Relaxed surfaces of CaThSc2Si2 (P4/nmm)

Miller indices refer to the conventional cell with roughly a = 4.3 Å, c = 15.8 Å. A slab's termination, or an adsorbate's site, needn't be the most stable one. Unless it was free, the lattice is the bulk crystal's, which may come from another functional.

A (001) slab (2 Ca, 4 Sc, 4 Si and 2 Th atoms), relaxed in r2SCAN:
12
Lattice="4.298 0 0 0 4.298 0 0 0 29.1201" pbc="T T F"
Ca 1.074 1.074 7.853
Si 3.223 3.223 8.7
Sc 3.223 1.074 10.533
Sc 1.074 3.223 10.533
Si 3.223 3.223 12.545
Th 1.074 1.074 13.396
Th 3.223 3.223 15.724
Si 1.074 1.074 16.575
Sc 3.223 1.074 18.587
Sc 1.074 3.223 18.587
Si 1.074 1.074 20.42
Ca 3.223 3.223 21.267

A (112) slab (8 Ca, 16 Sc, 16 Si and 8 Th atoms, net moment 10.5 μB), relaxed in r2SCAN:
48
Lattice="6.0782 0 0 0 16.9195 0 0 0 25.5914" pbc="T T F"
Si 0 3.773 7.946
Si 0 12.373 7.963
Ca 3.039 4.619 8.059
Th 3.039 13.126 8.336
Sc 1.515 10.085 8.463
Sc 4.563 10.085 8.463
Sc 1.493 1.622 8.588
Sc 4.585 1.622 8.588
Ca 0 6.735 8.845
Si 3.039 7.714 9.102
Th 0 15.215 9.168
Si 3.039 16.078 9.315
Si 3.039 11.247 10.646
Si 3.039 2.728 10.668
Ca 0 3.564 10.996
Th 0 12.038 10.992
Sc 1.525 8.779 11.231
Sc 4.553 8.779 11.231
Sc 1.528 0.483 11.457
Sc 4.55 0.483 11.457
Ca 3.039 5.703 11.719
Th 3.039 14.216 11.85
Si 0 6.557 12.028
Si 0 15.019 12.178
Si 0 10.086 13.413
Si 0 1.629 13.563
Th 3.039 10.889 13.742
Ca 3.039 2.482 13.872
Sc 1.528 7.702 14.135
Sc 4.55 7.702 14.135
Sc 1.525 16.325 14.361
Sc 4.553 16.325 14.361
Ca 0 4.622 14.596
Th 0 13.066 14.6
Si 3.039 5.457 14.923
Si 3.039 13.857 14.945
Si 3.039 9.027 16.276
Th 0 9.889 16.423
Si 3.039 0.472 16.49
Ca 0 1.45 16.747
Sc 1.493 6.563 17.003
Sc 4.585 6.563 17.003
Sc 1.515 15.02 17.128
Sc 4.563 15.02 17.128
Th 3.039 11.979 17.255
Ca 3.039 3.567 17.532
Si 0 4.412 17.646
Si 0 12.731 17.629

A (100) slab (6 Ca, 12 Sc, 12 Si and 6 Th atoms, net moment 2.3 μB), relaxed in r2SCAN:
36
Lattice="4.298 0 0 0 15.79 0 0 0 26.3649" pbc="T T F"
Sc 3.223 4.042 7.665
Sc 3.223 12.09 7.698
Ca 1.074 8.873 7.84
Si 1.074 5.837 7.983
Th 1.074 14.872 8.009
Si 1.074 2.088 8.104
Si 3.223 9.992 9.646
Sc 1.074 11.836 9.8
Si 3.223 13.831 9.899
Sc 1.074 4.085 9.997
Ca 3.223 6.695 9.975
Th 3.223 1.242 10.061
Sc 3.223 11.757 11.937
Ca 1.074 9.019 11.99
Th 1.074 14.629 12.05
Si 1.074 2.06 12.238
Sc 3.223 4.049 12.284
Si 1.074 5.873 12.267
Si 3.223 9.917 14.098
Sc 1.074 11.741 14.081
Si 3.223 13.73 14.127
Th 3.223 1.161 14.315
Sc 1.074 4.033 14.428
Ca 3.223 6.771 14.375
Th 1.074 14.548 16.304
Ca 1.074 9.095 16.39
Sc 3.223 11.705 16.368
Si 1.074 1.959 16.466
Sc 3.223 3.954 16.565
Si 1.074 5.798 16.719
Si 3.223 13.702 18.261
Th 3.223 0.918 18.356
Si 3.223 9.953 18.382
Ca 3.223 6.917 18.525
Sc 1.074 3.7 18.667
Sc 1.074 11.748 18.7

A (110) slab (8 Ca, 16 Sc, 16 Si and 8 Th atoms, net moment 7.6 μB), relaxed in r2SCAN:
48
Lattice="6.0782 0 0 0 15.79 0 0 0 27.7765" pbc="T T F"
Sc 0.931 3.83 8.052
Sc 3.97 11.96 8.052
Si 0.103 5.948 9.338
Ca 3.088 6.73 9.323
Ca 0.049 9.06 9.323
Si 3.142 9.842 9.338
Th 3.045 1.209 9.475
Si 0.02 1.849 9.497
Si 3.059 13.941 9.497
Th 0.006 14.581 9.475
Sc 4.591 4.005 10.547
Sc 1.552 11.785 10.547
Sc 1.529 4.014 10.992
Sc 4.568 11.776 10.992
Si 3.122 5.849 12.315
Si 0.083 9.941 12.315
Th 0.041 1.158 12.439
Si 3.09 2.022 12.355
Ca 0.072 6.761 12.362
Ca 3.111 9.029 12.362
Si 0.051 13.768 12.355
Th 3.08 14.632 12.439
Sc 4.677 4.034 13.728
Sc 1.638 11.756 13.728
Sc 1.638 4.034 14.048
Sc 4.677 11.756 14.048
Th 3.08 1.158 15.337
Th 0.041 14.632 15.337
Si 0.051 2.022 15.421
Ca 3.111 6.761 15.415
Ca 0.072 9.029 15.415
Si 3.09 13.768 15.421
Si 0.083 5.849 15.461
Si 3.122 9.941 15.461
Sc 4.568 4.014 16.785
Sc 1.529 11.776 16.785
Sc 1.552 4.005 17.23
Sc 4.591 11.785 17.23
Th 0.006 1.209 18.301
Si 3.059 1.849 18.28
Si 0.02 13.941 18.28
Th 3.045 14.581 18.301
Si 3.142 5.948 18.439
Si 0.103 9.842 18.439
Ca 0.049 6.73 18.453
Ca 3.088 9.06 18.453
Sc 3.97 3.83 19.724
Sc 0.931 11.96 19.724

A (101) slab (6 Ca, 12 Sc, 12 Si and 6 Th atoms, net moment 2.6 μB), relaxed in r2SCAN:
36
Lattice="4.298 0 0 0 16.3645 0 0 0 28.101" pbc="T T F"
Sc 1.074 10.564 7.943
Ca 1.074 5.228 8.813
Th 3.223 13.219 8.849
Si 1.074 8.191 9.445
Sc 1.074 1.7 9.605
Si 3.223 16.217 9.568
Sc 3.223 9.874 9.914
Si 3.223 3.651 10.16
Si 1.074 11.826 10.475
Ca 3.223 6.755 11.315
Th 1.074 14.897 11.284
Sc 3.223 1.339 11.876
Sc 1.074 9.333 11.986
Ca 1.074 3.945 12.593
Th 3.223 12.104 12.721
Si 3.223 15.233 13.544
Si 1.074 7.009 13.644
Sc 1.074 0.783 14.033
Sc 3.223 8.808 14.068
Si 3.223 2.582 14.457
Si 1.074 10.723 14.557
Th 1.074 13.852 15.38
Ca 3.223 5.647 15.508
Sc 3.223 0.258 16.115
Sc 1.074 8.253 16.225
Ca 1.074 2.837 16.786
Th 3.223 11.059 16.817
Si 3.223 14.13 17.626
Si 1.074 5.941 17.941
Sc 1.074 16.082 18.187
Sc 3.223 7.891 18.496
Si 1.074 9.739 18.533
Si 3.223 1.401 18.656
Ca 3.223 4.364 19.289
Th 1.074 12.737 19.252
Sc 3.223 15.392 20.158

A (201) slab (10 Ca, 20 Sc, 20 Si and 10 Th atoms, net moment 4 μB), relaxed in r2SCAN with the first 22 atoms held:
60
Lattice="4.298 0 0 0 31.8711 0 0 0 26.1466" pbc="T T F"
Th 1.074 0.432 11.316
Si 3.223 17.203 11.429
Sc 3.223 3.262 11.701
Sc 1.074 19.198 11.701
Si 3.223 21.017 11.949
Ca 1.074 5.964 12.069
Ca 3.223 24.168 12.378
Si 1.074 9.116 12.498
Sc 3.223 10.935 12.745
Sc 1.074 26.87 12.745
Si 1.074 12.93 13.017
Th 3.223 29.7 13.13
Th 1.074 16.078 13.445
Si 3.223 0.977 13.559
Sc 1.074 2.972 13.83
Sc 3.223 18.908 13.83
Si 3.223 4.791 14.078
Ca 1.074 21.61 14.198
Ca 3.223 7.943 14.507
Si 1.074 24.761 14.627
Sc 1.074 10.645 14.875
Sc 3.223 26.58 14.875
Ca 1.074 6.747 8.08
Sc 3.223 11.572 8.224
Ca 3.223 24.793 8.237
Si 1.074 9.75 8.315
Sc 1.074 27.696 8.536
Si 1.074 13.487 8.938
Th 3.223 30.4 9.12
Sc 1.074 3.4 9.349
Th 1.074 16.498 9.383
Si 3.223 1.554 9.505
Sc 3.223 19.298 9.546
Si 3.223 5.334 9.665
Ca 1.074 22.15 10.052
Ca 3.223 8.621 10.25
Si 1.074 25.397 10.262
Sc 1.074 11.244 10.513
Sc 3.223 27.231 10.631
Si 1.074 29.159 10.91
Th 3.223 14.043 11.004
Si 1.074 28.552 15.131
Th 3.223 13.48 15.243
Th 1.074 31.704 15.515
Si 3.223 16.644 15.658
Sc 3.223 2.69 15.993
Sc 1.074 18.669 15.952
Si 3.223 20.402 16.187
Si 1.074 8.633 16.622
Ca 3.223 23.515 16.551
Ca 1.074 5.403 16.809
Si 1.074 12.382 17.03
Sc 1.074 26.477 17.012
Sc 3.223 10.336 17.197
Th 3.223 29.257 17.187
Th 1.074 15.448 17.445
Si 3.223 0.394 17.566
Sc 3.223 18.221 17.985
Sc 1.074 2.051 18.401
Si 3.223 3.673 18.409

A (213) slab (12 Ca, 24 Sc, 24 Si and 12 Th atoms, net moment 13.1 μB), relaxed in r2SCAN:
72
Lattice="9.6105 0 0 -1.9221 16.8099 0 0 0 26.5049" pbc="T T F"
Sc 8.151 6.844 8.017
Ca -0.378 12.164 8.135
Th 0.552 3.918 8.311
Si 2.222 13.538 8.557
Si 3.344 4.997 8.659
Sc 1.521 7.1 8.745
Sc 0.29 15.497 8.793
Si -0.369 9.205 8.919
Si 0.694 1.017 9.157
Sc 4.492 7.434 9.471
Ca 2.438 10.522 9.553
Sc 3.276 15.778 9.634
Ca 5.191 12.982 9.705
Th 3.359 2.115 9.787
Th 6.271 4.589 9.84
Si -1.512 14.036 10.243
Sc 6.335 16.231 10.226
Si -0.465 5.714 10.396
Sc 7.221 8.001 10.567
Si 6.228 1.526 10.785
Si 5.264 9.977 10.769
Sc 0.491 8.268 11.374
Ca 8.117 11.133 11.434
Th 9.145 2.7 11.472
Th 2.406 5.204 11.543
Ca 1.41 13.616 11.515
Sc -0.523 16.529 11.552
Si 4.344 14.776 12.024
Si 5.296 6.374 12.08
Sc 3.377 8.563 12.169
Sc 4.344 0.008 12.408
Si 1.453 10.626 12.571
Si 2.411 2.189 12.657
Sc 7.279 0.304 13.168
Th 5.313 3.341 13.186
Ca 4.35 11.778 13.237
Th 8.141 5.89 13.319
Sc 6.176 8.927 13.337
Ca 7.182 14.263 13.268
Si 1.433 7.042 13.848
Si 0.469 15.415 13.934
Sc -0.5 9.223 14.097
Sc 0.467 0.667 14.336
Si 8.159 2.857 14.425
Si 7.189 11.265 14.48
Th 1.438 4.027 14.962
Th 4.31 6.531 15.033
Sc 2.445 9.512 14.953
Ca 0.512 12.425 14.99
Sc 3.353 0.962 15.131
Ca 3.416 14.908 15.071
Si 7.227 7.705 15.72
Si 6.268 16.064 15.736
Sc 6.234 1.23 15.938
Si 4.309 3.517 16.109
Sc 5.197 9.81 16.279
Si 3.434 12.005 16.262
Th 7.184 4.641 16.665
Th 0.485 7.116 16.718
Ca 6.341 13.059 16.8
Sc 8.257 10.263 16.871
Sc 8.963 1.797 17.034
Ca -0.516 15.519 16.952
Si 3.15 8.214 17.348
Si 4.213 0.025 17.586
Sc 1.632 10.544 17.712
Sc 2.323 2.131 17.76
Si 0.5 4.234 17.846
Si -0.3 12.503 17.947
Th 3.293 5.313 18.194
Ca 2.3 13.877 18.37
Sc 5.303 2.386 18.488

A (201) slab (10 Ca, 20 Sc, 20 Si and 10 Th atoms, net moment 2.5 μB), relaxed in r2SCAN:
60
Lattice="4.298 0 0 0 31.8711 0 0 0 25.958" pbc="T T F"
Si 1.074 25.962 7.747
Sc 3.223 27.555 7.765
Ca 3.223 8.651 7.961
Sc 1.074 11.568 8.254
Si 1.074 29.139 8.652
Th 3.223 14.282 8.846
Th 1.074 0.262 9.044
Sc 1.074 19.267 9.053
Sc 3.223 3.061 9.191
Si 3.223 17.266 9.275
Ca 3.223 24.179 9.378
Si 3.223 20.979 9.585
Ca 1.074 5.953 9.735
Si 1.074 9.237 9.98
Sc 1.074 26.86 10.209
Sc 3.223 11.081 10.348
Si 1.074 13.012 10.629
Th 3.223 29.668 10.74
Si 3.223 0.968 11.088
Th 1.074 16.168 11.093
Sc 1.074 2.901 11.357
Sc 3.223 19.046 11.385
Si 3.223 4.759 11.547
Ca 1.074 21.689 11.675
Si 1.074 24.724 12.03
Ca 3.223 8.01 12.074
Sc 3.223 26.44 12.342
Sc 1.074 10.704 12.454
Si 1.074 28.465 12.659
Th 3.223 13.505 12.863
Th 1.074 31.693 13.095
Si 3.223 16.733 13.299
Sc 3.223 2.624 13.504
Sc 1.074 18.758 13.615
Ca 1.074 5.317 13.884
Si 3.223 20.475 13.928
Ca 3.223 23.509 14.283
Si 1.074 8.568 14.411
Sc 3.223 10.426 14.601
Sc 1.074 26.152 14.573
Si 1.074 12.36 14.87
Th 3.223 29.03 14.865
Th 1.074 15.53 15.218
Si 3.223 0.315 15.329
Sc 1.074 2.247 15.61
Sc 3.223 18.339 15.749
Si 3.223 4.091 15.978
Ca 3.223 7.374 16.223
Si 1.074 24.219 16.373
Ca 1.074 21.019 16.58
Si 1.074 27.933 16.683
Sc 1.074 10.266 16.767
Th 3.223 13.065 16.914
Sc 3.223 25.931 16.905
Th 1.074 30.917 17.112
Si 3.223 16.06 17.306
Sc 3.223 1.76 17.704
Ca 1.074 4.677 17.997
Sc 1.074 17.644 18.193
Si 3.223 19.237 18.211
